Li2RaGeTe4 (I-42m)

Li2RaGeTe4 was modelled from Li2RaGeSe4 (I-42m; itself a constructed crystal) by replacing Se by Te.

Method
HSE06: hybrid DFT (VASP), gave the structure
r2SCAN: meta-GGA DFT (VASP), relaxed for itself
PET-MAD-S 1.6: machine-learned potential, relaxed for itself

Computing times, on virtual CPUs of a shared Intel Xeon server
Method | k-points | One run
HSE06 (VASP) | 3×3×3 | 6.1 min on 4 CPUs
r2SCAN (VASP) | 5×5×5 | 5.4 min on 1 CPU
LAK (VASP) | 5×5×5 | 4.9 min on 1 CPU
MS0 (VASP) | 5×5×5 | 4.8 min on 1 CPU
PBE0-1/3 (VASP) | 3×3×3 | 2.5 min on 6 CPUs
PET-MAD-S 1.6 | n/a | 1.3 s on 1 CPU
One run is the wall time to compute the 8-atom cell from scratch, at fixed geometry with those k-points, plus any analysis of its bands, orbitals and charges, which differs between methods. Semilocal runs correct the energies, forces and stresses of HSE06 (VASP) for a coarse k-mesh, and a single run's time leaves them out.

Spin-orbit coupling is left out of the properties listed below, though the crystal holds Ra and Te. The HSE06 k-mesh is coarse, which can put its gap about 0.05 eV off.

Structure
data_Li2RaGeTe4
_symmetry_space_group_name_H-M 'I-42m'
_symmetry_Int_Tables_number 121
_cell_length_a 7.616
_cell_length_b 7.616
_cell_length_c 9.18
_cell_angle_alpha 90
_cell_angle_beta 90
_cell_angle_gamma 90
loop_
_atom_site_label
_atom_site_fract_x
_atom_site_fract_y
_atom_site_fract_z
Li1 0 0.5 0.25
Ge1 0 0 0.5
Te1 0.1947 0.1947 0.3358
Ra1 0 0 0

Ra has 8 Te at 3.62 to 3.73 Å; Li has 4 Te at 2.87 Å; Ge has 4 Te at 2.58 Å.

Properties
Band gap (eV): HSE06 gives 1.08, r2SCAN gives 0.66
Formation energy (eV/atom): HSE06 gives −0.985, r2SCAN gives −1.018, PET-MAD-S 1.6 gives −0.966
Volume per atom (Å³): HSE06 gives 33.28, r2SCAN gives 33.58, PET-MAD-S 1.6 gives 33.98
Bulk modulus (GPa): PET-MAD-S 1.6 gives 25
Harmonic-mean electron mass (m_e): r2SCAN gives 0.342
Harmonic-mean hole mass (m_e): r2SCAN gives 0.60

In HSE06 the gap is direct. PBEsol in the program VASP disagrees on the band gap, giving 0.15 eV.

Stability
At 0 K, PET-MAD-S 1.6 finds no imaginary vibration in a supercell of 64 atoms.